Relaxed structures: amorphous SiO2/HfO2 with an oxide layer of 75% Nb and 25% In

Each slab has the added oxide between SiO2 below and HfO2 above. Learned potentials melted, quenched and relaxed it. DFT then relaxed only its middle, for up to 12 steps.

A slab (Hf24In2Nb6O114Si24), relaxed in r2SCAN:
170
Lattice="10.5 0 0 0 10.5 0 0 0 30" pbc="T T F"
O 3.696 0.195 5.476
O 1.957 2.213 5.514
O 0.95 10.071 5.563
O 6.264 9.827 5.676
O 7.103 7.134 5.849
Si 2.177 0.62 5.936
O 6.562 4.452 5.944
O 9.173 5.46 5.94
O 8.821 9.131 5.859
O 1.336 4.87 6.03
O 0.394 7.495 6.191
Si 5.102 0.3 6.332
O 3.919 3.954 6.288
Si 7.304 8.705 6.304
Si 10.387 9.056 6.347
Si 2.313 3.588 6.38
Si 7.601 5.665 6.386
O 5.554 1.892 6.452
Si 0.138 5.901 6.541
Si 5.445 3.518 6.746
O 2.238 0.575 7.544
O 4.855 10.169 7.817
O 2.057 3.175 7.927
O 6.982 8.707 7.918
O 10.259 9.547 7.89
O 7.612 5.646 8.009
O 0.058 5.784 8.155
O 5.776 3.847 8.336
Si 1.889 1.726 8.612
O 4.657 7.613 8.722
Si 5.565 8.991 8.682
O 0.335 1.472 9.008
Si 6.919 4.729 9.14
O 2.711 5.543 9.073
O 1.841 7.701 9.169
Si 10.296 10.442 9.218
Si 1.174 6.17 9.256
Si 3.343 7.034 9.44
O 2.764 1.658 9.935
O 8.054 3.872 9.945
O 8.807 10.46 9.883
O 5.729 9.36 10.216
O 6.1 5.481 10.333
O 0.812 9.998 10.443
O 4.212 3.709 10.741
O 0.519 5.858 10.717
O 5.084 1.294 10.924
O 3.654 7.058 11.021
Si 3.744 2.196 11.081
Si 5.413 4.499 11.447
Si 5.643 10.396 11.442
Si 8.577 0.342 11.459
Si 8.079 3.376 11.508
O 8.761 1.935 11.592
O 7.124 0.005 12.018
O 6.529 3.476 12.023
O 0.974 8.065 12.027
Si 0.653 9.638 12.028
Si 0.713 6.512 12.191
O 9.607 10.009 12.37
O 3.071 2.167 12.519
Si 3.634 6.457 12.497
O 8.907 4.271 12.566
O 4.697 9.89 12.632
O 4.779 5.338 12.672
O 2.129 5.878 12.877
O 1.498 10.26 13.269
O 10.24 6.27 13.417
O 3.868 7.607 13.539
Si 4.76 8.904 13.892
O 6.279 8.412 14.179
In 3.325 2.603 14.431
Nb 9.01 4.756 14.396
O 7.503 6.01 14.566
O 0.236 4.248 14.956
Hf 1.348 5.971 15.082
O 1.648 8.067 15.062
O 8.046 3.338 15.179
O 3.18 4.534 15.159
Si 6.627 7.206 15.223
O 3.969 9.492 15.165
Nb 1.513 9.968 15.225
O 5.117 1.897 15.354
O 2.456 1.193 15.643
O 5.142 6.784 15.796
O 10.321 10.334 15.778
O 7.516 0.624 15.933
O 9.965 6.423 15.946
Nb 6.737 2.27 16.246
O 7.559 7.79 16.432
O 5.878 4.223 16.556
Nb 4.274 5.059 16.741
O 2.457 6.318 16.705
Hf 3.54 8.078 16.758
In 4.065 0.65 17.014
O 2.294 9.575 17.116
Hf 8.917 0.016 17.3
Nb 8.954 6.878 17.432
O 5.101 9.279 17.457
O 8.717 4.927 17.628
O 8.522 2.071 17.808
O 9.618 8.625 17.838
O 3.599 3.804 17.929
O 5.937 1.733 17.956
O 4.353 6.589 18.196
O 10.299 0.243 18.82
O 0.055 6.633 18.805
O 7.52 10.119 18.789
O 3.436 1.253 18.917
Nb 8.869 3.61 18.912
O 7.333 6.931 18.896
Hf 6.027 8.703 19.101
O 0.219 3.463 19.439
O 7.08 3.637 19.544
Hf 0.2 8.662 19.65
O 3.738 8.679 19.583
Hf 6.829 1.372 19.821
Hf 3.686 3.322 19.848
Hf 3.665 6.636 20.132
O 2.387 4.944 20.164
Hf 0.345 1.434 20.264
O 4.961 4.945 20.254
O 5.595 10.275 20.342
Hf 3.502 0.006 20.431
O 8.936 5.046 20.443
Hf 0.458 5.525 20.381
Hf 6.898 5.618 20.351
O 1.496 10.133 20.524
O 8.854 1.997 20.585
O 1.682 7.375 20.669
O 5.576 7.377 20.739
O 9.247 8.095 20.738
O 2.118 2.299 20.802
O 5.228 2.289 20.75
O 0.177 1.052 22.362
O 3.674 1.052 22.361
O 7.178 1.053 22.361
O 0.178 6.301 22.36
O 3.681 6.303 22.361
O 7.183 6.303 22.358
O 0.181 3.58 22.56
O 3.682 3.58 22.561
O 7.184 3.581 22.558
O 0.181 8.83 22.556
O 3.681 8.831 22.556
O 7.18 8.83 22.553
Hf 1.93 2.468 22.847
Hf 5.434 2.47 22.846
Hf 8.931 2.468 22.847
Hf 1.931 7.719 22.843
Hf 5.43 7.719 22.841
Hf 8.931 7.718 22.84
Hf 0.181 5.054 23.948
Hf 3.682 5.054 23.948
Hf 7.184 5.057 23.946
Hf 0.179 10.305 23.946
Hf 3.68 10.306 23.946
Hf 7.179 10.303 23.945
O 1.928 1.1 24.32
O 5.428 1.101 24.318
O 8.929 1.101 24.322
O 1.932 6.349 24.316
O 5.434 6.351 24.315
O 8.931 6.354 24.319
O 1.931 3.908 24.375
O 5.435 3.91 24.372
O 8.932 3.911 24.372
O 1.93 9.159 24.368
O 5.431 9.159 24.369
O 8.928 9.16 24.365

A slab (Hf24In2Nb6O114Si24), relaxed in r2SCAN:
170
Lattice="10.5 0 0 0 10.5 0 0 0 30" pbc="T T F"
O 6.327 1.685 5.538
O 8.274 3.358 5.457
O 5.627 4.313 5.772
O 10.084 5.055 5.866
O 4.597 10.316 5.898
O 1.891 0.118 5.997
Si 6.782 3.162 6.028
O 0.167 2.249 6.171
Si 9.652 3.538 6.312
O 1.067 7.062 6.319
O 9.02 7.674 6.338
O 9.786 10.264 6.298
O 7.184 9.766 6.4
Si 5.993 0.391 6.466
O 3.271 8.268 6.538
O 3.303 5.57 6.613
Si 3.222 9.884 6.618
Si 0.534 0.724 6.7
Si 10.114 6.482 6.676
Si 8.67 9.215 6.828
Si 4.653 4.762 7.037
Si 2.508 6.942 7.03
O 6.888 3.154 7.656
O 4.352 3.371 7.874
O 9.363 3.619 7.896
O 5.704 0.952 7.989
O 5.41 5.811 8.003
O 3.261 10.345 8.17
O 0.81 0.624 8.33
O 9.987 6.098 8.268
O 8.748 9.251 8.45
Si 5.638 2.513 8.463
O 2.224 7.022 8.622
Si 9.175 4.836 8.934
O 6.569 7.898 8.948
Si 2.168 0.381 9.22
O 7.698 5.417 9.198
Si 6.348 6.304 9.203
Si 7.613 8.958 9.595
O 5.902 2.403 10.042
Si 2.226 7.897 10.02
O 1.847 9.472 9.999
O 6.861 10.306 10.101
O 2.675 1.479 10.242
O 9.932 4.568 10.339
O 5.693 6.016 10.641
O 3.704 7.689 10.611
Si 6.702 1.225 10.853
O 8.211 8.223 10.91
O 1.17 7.317 11.104
O 8.201 1.75 11.185
O 1.644 3.497 11.379
Si 4.477 6.611 11.537
Si 2.118 1.986 11.687
Si 0.243 4.248 11.689
O 3.573 5.43 12.097
O 5.871 1.049 12.225
O 0.843 1.12 12.187
Si 8.571 8.524 12.458
Nb 9.447 1.407 12.584
O 9.826 3.288 12.582
Si 0.728 7.05 12.623
O 9.07 10.045 12.552
O 3.386 1.953 12.709
O 0.608 5.44 12.725
O 5.093 7.532 12.71
O 9.742 7.554 12.913
Si 4.89 1.71 13.322
O 7.389 8.301 13.529
O 5.294 3.233 13.783
In 3.358 4.396 13.8
O 1.636 7.624 13.849
Si 6.062 7.52 13.972
O 8.677 1.645 14.256
O 1.614 3.429 14.32
O 4.93 0.721 14.585
O 6.233 6.032 14.61
O 8.865 4.491 14.847
In 6.921 3.913 15.053
O 3.424 6.016 15.139
O 5.285 8.242 15.231
Nb 0.14 4.098 15.288
Nb 1.934 7.489 15.748
O 0.212 0.331 15.893
O 0.925 5.63 15.855
O 2.495 9.493 15.963
Hf 8.775 0.944 16.145
Hf 5.31 10.089 16.094
O 7.239 10.176 16.145
O 5.274 4.415 16.291
O 2.888 1.513 16.44
Nb 4.984 6.2 16.357
Si 1.719 0.338 16.484
O 7.34 2.427 16.579
O 10.325 2.814 16.666
O 0.481 7.858 16.782
O 3.488 7.463 17.031
O 6.697 7.013 17.098
O 5.048 0.489 17.951
O 1.442 0.641 18.156
O 8.864 1.013 18.263
Hf 3.493 2.029 18.3
O 4.707 5.857 18.374
O 8.875 6.339 18.524
O 8.75 8.795 18.527
Hf 7.111 2.371 18.613
O 5.202 3.13 18.615
O 1.855 3.296 18.603
O 1.849 6.21 18.612
Hf 0.015 2.35 18.725
O 8.778 3.546 18.685
O 5.289 8.43 18.744
Hf 0.111 7.468 18.805
Nb 7.258 7.525 18.757
O 1.918 8.64 18.809
Nb 3.47 7.396 19.061
O 3.464 0.811 19.941
O 6.946 0.815 19.942
Hf 5.251 10.091 19.927
Hf 5.179 4.7 20.021
O 6.914 6.104 20.026
Hf 8.769 10.208 19.994
Hf 1.793 4.8 20.064
Hf 8.787 4.981 20.069
Hf 1.717 10.185 20.05
O 0.005 0.877 20.227
O 0.057 6.05 20.319
O 6.977 3.603 20.45
O 10.471 8.829 20.444
O 0.049 3.565 20.464
O 3.516 3.596 20.533
O 3.53 6.144 20.492
O 3.582 8.832 20.536
O 7.073 8.84 20.458
O 1.767 4.731 22.156
O 5.268 4.735 22.157
O 8.759 4.735 22.158
O 1.767 9.979 22.151
O 5.268 9.983 22.153
O 8.758 9.984 22.152
O 1.77 2.204 22.347
O 1.769 7.454 22.349
O 5.272 2.206 22.352
O 8.77 2.208 22.35
O 5.27 7.456 22.353
O 8.768 7.456 22.351
Hf 0.02 3.319 22.639
Hf 3.52 3.32 22.638
Hf 7.019 3.324 22.641
Hf 0.02 8.568 22.634
Hf 3.521 8.569 22.636
Hf 7.019 8.573 22.638
Hf 1.77 0.732 23.734
Hf 5.271 0.733 23.738
Hf 8.769 0.734 23.737
Hf 1.77 5.983 23.739
Hf 5.271 5.984 23.742
Hf 8.768 5.985 23.742
O 0.018 4.689 24.11
O 3.52 4.689 24.112
O 7.017 4.691 24.12
O 0.017 9.938 24.104
O 3.519 9.938 24.107
O 7.018 9.94 24.114
O 0.021 1.88 24.163
O 3.519 1.879 24.164
O 7.021 1.881 24.165
O 0.02 7.131 24.164
O 3.519 7.131 24.166
O 7.021 7.133 24.167

A slab (Hf24In2Nb6O114Si24), relaxed in r2SCAN:
170
Lattice="10.5 0 0 0 10.5 0 0 0 30" pbc="T T F"
O 10.432 10.447 5.22
O 2.629 0.649 5.321
O 0.204 5.222 5.318
O 7.85 9.579 5.344
O 2.8 4.302 5.438
O 0.784 2.546 5.499
O 8.093 5.905 5.509
O 5.471 4.987 5.55
O 6.049 7.687 5.703
O 9.876 7.841 5.672
O 5.212 10.276 5.717
Si 1.084 0.961 5.802
Si 1.238 4.073 5.899
Si 9.383 9.387 5.913
O 4.524 2.376 6.034
Si 6.55 6.152 6.016
Si 9.622 6.257 6.019
Si 4.257 4.004 6.133
Si 6.425 9.243 6.101
Si 4.026 0.804 6.19
O 1.032 0.646 7.39
O 1.184 4.244 7.511
O 9.28 9.691 7.519
O 6.723 6.075 7.611
O 9.85 6.064 7.638
O 3.598 0.367 7.723
O 4.113 4.438 7.691
O 6.734 9.429 7.704
Si 2.177 0.593 8.512
Si 0.467 5.274 8.531
Si 8.024 10.09 8.467
O 7.815 1.216 8.557
O 5.628 2.714 8.837
O 2.207 2.059 9.142
Si 4.767 4.056 9.105
O 1.631 6.242 9.056
Si 6.756 6.246 9.203
Si 7.007 2.224 9.524
O 6.24 7.704 9.645
O 1.764 10.045 9.692
O 7.97 3.467 9.767
O 10.296 4.59 9.833
O 5.712 5.164 9.773
O 8.156 6.034 9.97
O 8.466 9.846 10.037
O 3.639 3.865 10.225
O 3.748 7.105 10.187
Si 8.808 4.634 10.482
Si 2.25 6.633 10.481
O 4.646 9.525 10.529
Si 2.768 2.566 10.551
Si 5.024 7.955 10.658
O 6.583 1.563 10.947
O 1.37 7.829 11.082
O 3.789 1.47 11.156
Si 1.409 9.415 11.162
Si 9.099 0.095 11.357
O 9.621 1.628 11.454
O 1.547 2.797 11.533
O 2.172 5.463 11.569
Si 4.04 10.485 11.674
O 10.437 9.757 11.752
O 8.791 4.496 12.09
O 5.413 7.535 12.156
O 2.615 9.878 12.181
O 7.924 0.056 12.532
Si 6.584 1.036 12.465
O 5.255 0.094 12.77
Nb 0.196 2.544 12.889
Si 2.173 4.914 13.06
O 3.27 3.727 13.381
O 0.727 4.333 13.484
O 7.618 8.095 13.518
Si 6.172 7.311 13.567
O 6.702 2.107 13.658
O 6.479 5.731 13.815
O 1.212 1.483 13.969
Hf 8.144 4.591 14.023
O 2.661 6.146 14.001
O 9.209 2.722 14.101
O 0.539 7.863 14.139
Nb 9.264 8.256 14.479
O 9.08 6.181 14.624
O 5.218 8.05 14.687
O 9.716 10.149 14.696
O 3.994 0.999 14.943
In 8.142 1.076 14.905
Nb 3.683 2.851 15.005
O 2.53 9.054 15.314
Nb 1.994 7.196 15.392
Nb 4.819 9.796 15.494
In 1.124 0.118 15.558
O 5.032 3.959 15.658
O 6.557 10.364 15.717
O 2.424 3.026 16.249
O 8.392 4.236 16.181
O 0.659 6.321 16.287
O 8.921 8.148 16.292
O 3.505 6.429 16.579
O 6.862 6.324 16.736
Hf 9.054 6.173 16.77
O 8.697 1.173 16.882
Nb 5.347 5.388 16.958
O 4.22 9.812 17.162
O 1.554 0.646 17.487
Hf 8.226 2.976 17.809
O 6.305 4.032 17.939
O 1.538 8.208 18.049
O 6.496 8.672 18.008
Hf 7.685 10.185 18.123
O 10.212 3.129 18.178
Hf 1.773 2.602 18.313
O 1.785 4.647 18.349
O 6.812 1.518 18.49
Hf 2.644 6.447 18.517
O 9.742 6.445 18.63
O 4.652 5.611 18.767
Hf 2.797 9.871 18.767
O 3.543 1.824 18.929
O 9.256 9.435 18.966
O 3.735 7.973 19.196
O 8.38 4.275 19.449
Hf 0.128 8.246 19.594
Hf 10.47 4.669 19.673
Hf 5.601 8.351 19.746
Hf 5.308 1.414 19.884
Hf 6.355 4.775 19.915
O 4.33 10.125 20.015
O 1.306 6.46 20.144
O 1.232 3.061 20.245
O 1.366 9.796 20.186
O 6.781 10.13 20.197
O 6.84 6.722 20.358
O 6.141 3.034 20.654
O 10.454 4.876 21.758
O 5.218 5.175 21.771
O 10.446 8.153 21.795
O 5.296 8.315 21.777
O 0.083 1.173 22.018
O 5.342 1.339 22.033
O 2.608 4.843 22.035
O 2.53 8.305 21.976
O 2.548 1.187 22.121
Hf 1.707 3.05 22.263
O 7.803 4.543 22.325
Hf 1.501 6.505 22.282
Hf 1.419 10.001 22.346
Hf 6.534 9.999 22.269
Hf 6.744 6.37 22.452
O 7.779 8.395 22.496
O 7.853 0.911 22.921
Hf 6.655 2.848 23.411
Hf 4.018 8.278 23.39
Hf 9.382 4.729 23.509
Hf 4.137 4.979 23.544
Hf 9.44 8.07 23.547
Hf 4.069 1.091 23.643
Hf 9.614 1.391 23.642
O 3.294 3.055 23.713
O 0.378 3.054 23.789
O 5.366 6.807 23.826
O 5.313 9.814 23.839
O 0.187 6.481 23.851
O 2.874 6.595 23.88
O 8.247 6.421 23.97
O 2.763 9.938 23.952
O 10.286 9.966 23.995
O 5.826 4.334 24.331
O 8.465 3.001 24.351
O 5.595 1.782 24.651

A slab (Hf24In2Nb6O114Si24), relaxed in r2SCAN:
170
Lattice="10.5 0 0 0 10.5 0 0 0 30" pbc="T T F"
O 8.019 7.15 5.36
O 6.321 9.27 5.465
O 5.318 6.712 5.612
O 8.17 0.663 5.815
O 4.869 4.063 5.753
Si 6.573 7.713 5.938
O 5.598 1.404 5.987
O 0.346 6.641 6.007
O 3.066 2.214 6.165
Si 6.651 0.181 6.252
O 2.818 5.676 6.258
O 0.367 1.914 6.403
Si 4.449 5.534 6.352
Si 9.285 6.987 6.398
Si 4.62 2.615 6.485
O 8.524 3.012 6.584
Si 9.27 1.555 6.68
O 1.88 10.378 6.73
Si 1.857 1.486 6.962
Si 1.638 6.504 7.009
O 9.398 8.479 7.051
O 8.886 5.684 7.281
O 2.342 7.92 7.329
O 6.735 7.722 7.558
Si 8.494 4.187 7.697
O 6.513 10.289 7.85
O 4.791 5.529 7.948
O 9.37 0.597 8.003
Si 1.972 9.331 7.964
O 4.869 2.918 8.086
Si 9.541 9.507 8.307
O 7.057 4.287 8.397
O 1.124 5.967 8.475
O 2.27 1.735 8.55
O 9.59 3.572 8.725
Si 5.484 4.293 8.742
Si 6.81 8.898 8.667
O 0.569 9.319 8.8
O 3.149 9.835 8.956
O 8.321 9.058 9.294
Si 2.762 0.772 9.81
O 5.788 8.481 9.838
Si 1.484 5.592 9.984
O 2.978 5.024 10.063
Si 9.486 4.285 10.203
O 8.757 5.718 10.245
O 5.43 4.32 10.332
O 0.544 4.451 10.643
O 1.586 0.36 10.846
O 1.373 6.976 10.765
O 3.767 1.581 10.901
Si 4.192 5.002 11.105
O 8.647 3.331 11.217
Si 5.461 7.931 11.326
O 4.634 6.511 11.432
O 9.655 1.003 11.549
O 10.331 8.977 11.559
Si 0.363 10.481 11.805
In 8.301 6.538 12.045
Si 0.654 7.647 12.038
O 4.4 9.021 11.95
O 6.781 7.809 12.22
Si 9.084 2.27 12.331
O 3.824 3.96 12.29
Si 3.872 2.326 12.4
O 10.177 6.685 12.851
O 1.893 8.196 12.933
Si 3.419 8.688 13.206
O 7.842 1.832 13.278
O 5.221 2.055 13.323
O 0.763 0.158 13.364
O 2.653 1.917 13.393
O 10.111 3.058 13.361
O 8.132 5.206 13.668
O 4.069 7.414 14.069
O 3.265 9.993 14.143
Si 2.071 0.62 14.187
Nb 6.614 2.369 14.622
Nb 9.447 4.339 14.585
O 8.254 3.258 15.517
O 5.584 3.77 15.586
O 0.378 5.105 15.567
O 1.672 0.774 15.732
O 5.405 9.15 15.695
Nb 4.598 7.511 15.83
O 6.495 1.135 15.945
O 3.475 5.815 16.337
O 5.966 6.338 16.301
Nb 5.06 4.733 17.065
Hf 1.653 5.227 17.109
O 3.506 8.296 17.26
In 2.216 10.15 17.299
Hf 5.852 10.262 17.271
O 7.402 9.133 17.542
O 3.462 3.761 17.604
O 0.77 3.507 17.731
O 0.617 6.921 17.658
O 3.946 0.66 17.855
O 5.867 3.556 18.476
O 5.264 6.2 18.81
O 1.282 0.786 18.851
Hf 4.051 2.381 19.044
O 1.898 8.81 19.045
O 6.024 1.04 19.061
O 9.133 1.304 19.096
O 9.055 3.744 19.08
O 2.366 5.923 19.084
O 8.945 6.534 19.079
Hf 7.489 8.029 19.15
O 5.467 8.835 19.1
O 9.377 8.981 19.084
Nb 0.291 2.595 19.244
Nb 0.223 7.674 19.319
Hf 3.723 7.687 19.326
Hf 7.475 2.516 19.477
O 2.209 2.917 19.78
O 4.207 3.921 20.607
Hf 9.047 5.176 20.56
Hf 5.652 5.298 20.606
Hf 5.506 10.29 20.641
Hf 1.956 10.383 20.598
Hf 9.21 10.447 20.622
O 0.332 4.061 20.691
Hf 2.32 4.762 20.698
O 7.414 9.364 20.675
O 7.273 4.058 20.787
O 3.703 9.198 20.768
O 3.932 1.213 20.869
O 0.294 6.588 20.922
O 7.259 6.637 20.999
O 0.371 9.243 20.991
O 0.336 1.342 21.094
O 7.453 1.37 21.12
O 3.899 6.517 21.071
O 2.107 0.192 22.704
O 5.617 0.193 22.705
O 9.112 0.194 22.704
O 2.112 5.441 22.709
O 5.607 5.442 22.711
O 9.117 5.445 22.711
O 2.116 2.72 22.892
O 5.61 2.721 22.897
O 9.113 2.72 22.897
O 2.113 7.966 22.902
O 5.612 7.969 22.899
O 9.11 7.969 22.9
Hf 0.364 1.601 23.184
Hf 3.862 1.603 23.183
Hf 7.362 1.603 23.185
Hf 3.862 6.85 23.194
Hf 0.361 6.85 23.194
Hf 7.361 6.853 23.191
Hf 2.115 4.185 24.29
Hf 5.611 4.186 24.292
Hf 9.115 4.186 24.29
Hf 2.112 9.436 24.288
Hf 5.613 9.437 24.288
Hf 9.112 9.44 24.289
O 0.361 0.23 24.659
O 3.86 0.227 24.651
O 7.364 0.232 24.66
O 0.366 3.036 24.71
O 3.862 3.033 24.717
O 7.362 3.039 24.713
O 0.367 5.479 24.668
O 3.858 5.476 24.668
O 7.362 5.479 24.662
O 0.36 8.289 24.717
O 3.864 8.287 24.72
O 7.361 8.29 24.717

A slab (Hf24In2Nb6O114Si24), relaxed in r2SCAN:
170
Lattice="10.5 0 0 0 10.5 0 0 0 30" pbc="T T F"
O 5.676 0.878 5.335
O 5.989 3.707 5.467
O 4.788 8.552 5.551
O 7.83 5.786 5.742
O 5.156 6.067 6.097
Si 5.959 2.256 6.217
Si 6.423 5.077 6.243
O -0.001 6.681 6.19
O 2.629 6.923 6.229
Si 5.198 10.013 6.154
Si 4.192 7.309 6.457
O 2.158 2.069 6.611
O 1.403 4.589 6.606
Si 8.938 6.659 6.597
O 8.448 8.192 6.59
O 8.978 0.225 6.825
O 7.445 2.252 6.84
O 3.774 10.405 6.823
Si 1.363 6.176 6.929
O 10.113 2.678 7.133
O 6.44 9.789 7.175
O 4.737 2.256 7.317
Si 1.163 3.161 7.293
Si 3.377 1.341 7.407
Si 8.837 1.728 7.437
Si 8.029 9.513 7.383
O 6.666 4.734 7.837
O 8.926 6.031 8.108
O 4.245 7.67 8.054
O 1.363 6.406 8.557
O 6.693 7.176 8.678
O 1.645 3.34 8.848
Si 7.486 5.762 8.791
O 2.813 1.052 8.904
O 8.643 1.626 9.045
O 8.263 9.516 8.993
O 2.437 9.01 9.23
Si 5.213 7.354 9.295
O 0.255 0.156 9.487
Si 9.136 0.192 9.701
Si 1.865 10.466 9.65
O 5.038 5.886 9.965
Si 0.897 6.568 10.106
Si 1.794 3.802 10.398
O 7.855 5.485 10.352
O 9.918 7.195 10.4
O 4.707 8.391 10.474
O 3.305 4.207 10.727
O 0.804 5.053 10.67
Si 3.014 8.7 10.812
O 2.007 7.363 11.018
Si 8.631 6.629 11.231
O 2.304 10.219 11.221
O 8.648 10.464 11.226
Si 4.59 5.003 11.263
O 1.397 2.702 11.52
O 5.704 3.906 11.663
O 7.612 7.801 11.723
O 9.452 2.225 12.033
O 6.925 1.767 12.16
Si 8.365 1.102 12.352
O 4.455 5.962 12.534
O 3.465 8.634 12.523
Si 0.335 2.638 12.736
O 9.156 6.095 12.68
In 5.375 7.73 12.67
O 0.034 8.876 12.704
Si 6.49 3.167 12.841
O 7.763 4.01 13.398
Nb 1.711 8.64 13.431
Hf 8.601 8.851 13.355
O 10.491 4.022 13.51
O 8.45 0.276 13.721
Si 9.114 4.841 13.71
O 0.71 1.524 13.829
O 6.622 8.523 14.042
O 5.628 2.777 14.147
O 1.638 7.03 14.31
O 1.969 9.751 14.831
O 3.351 1.714 14.863
O 9.263 8.195 15.052
Si 4.928 1.825 15.222
O 9.053 5.399 15.24
O 4.258 7.468 15.391
Nb 1.558 1.191 15.501
O 5.544 0.399 15.71
O 2.986 4.928 15.818
Nb 2.695 6.708 15.979
In 5.903 8.724 15.977
O 1.183 2.84 16.348
Nb 9.245 6.88 16.408
O 4.936 2.517 16.726
O 0.505 0.441 16.819
O 0.638 7.237 16.799
O 7.53 7.687 16.948
Hf 3.13 3.506 17.258
O 4.471 9.366 17.402
O 2.861 1.33 17.565
Nb 4.662 0.684 17.782
O 2.864 6.8 17.865
O 9.228 6.198 18.243
Hf 0.441 1.93 18.27
O 6.393 0.917 18.635
O 9.166 0.91 18.734
O 1.744 3.471 18.734
O 4.039 4.417 18.684
O 9.443 3.366 18.79
O 6.562 3.527 18.833
O 5.882 6.375 18.8
Hf 0.836 7.633 18.872
O 9.553 8.638 18.908
O 2.445 8.842 19.037
O 6.103 8.762 19.101
Hf 7.686 7.413 19.165
Hf 4.298 7.651 19.191
Nb 7.823 2.274 19.376
O 4.196 0.588 19.723
O 0.916 0.817 19.927
O 0.859 6.013 19.98
Hf 5.7 4.827 20.123
Hf 2.561 4.561 20.326
Hf 9.618 4.783 20.312
Hf 9.511 10.099 20.343
O 7.813 5.889 20.437
Hf 6.07 10.185 20.444
O 3.935 6.179 20.487
Hf 2.466 10.171 20.481
O 7.744 0.856 20.774
O 7.846 8.808 20.834
O 8.019 3.398 20.911
O 0.727 8.883 20.864
O 4.284 8.895 20.904
O 4.243 3.531 20.951
O 0.717 3.654 20.974
O 2.522 4.735 22.525
O 6.019 4.738 22.524
O 9.513 4.739 22.525
O 2.521 9.985 22.526
O 6.02 9.989 22.526
O 9.513 9.99 22.527
O 2.525 2.209 22.717
O 6.026 2.212 22.722
O 9.525 2.213 22.723
O 2.526 7.46 22.718
O 6.026 7.462 22.723
O 9.524 7.464 22.723
Hf 0.775 3.326 23.009
Hf 4.275 3.327 23.009
Hf 7.774 3.329 23.012
Hf 0.776 8.576 23.01
Hf 4.276 8.576 23.011
Hf 7.774 8.579 23.014
Hf 2.525 0.74 24.109
Hf 6.025 0.741 24.112
Hf 9.524 0.743 24.111
Hf 2.526 5.989 24.108
Hf 6.026 5.989 24.111
Hf 9.524 5.992 24.11
O 0.778 1.888 24.535
O 4.273 1.888 24.536
O 7.776 1.891 24.538
O 0.772 4.697 24.477
O 4.275 4.695 24.481
O 7.77 4.699 24.484
O 0.778 7.137 24.535
O 4.275 7.137 24.536
O 7.777 7.14 24.538
O 0.772 9.947 24.479
O 4.276 9.946 24.482
O 7.77 9.95 24.486
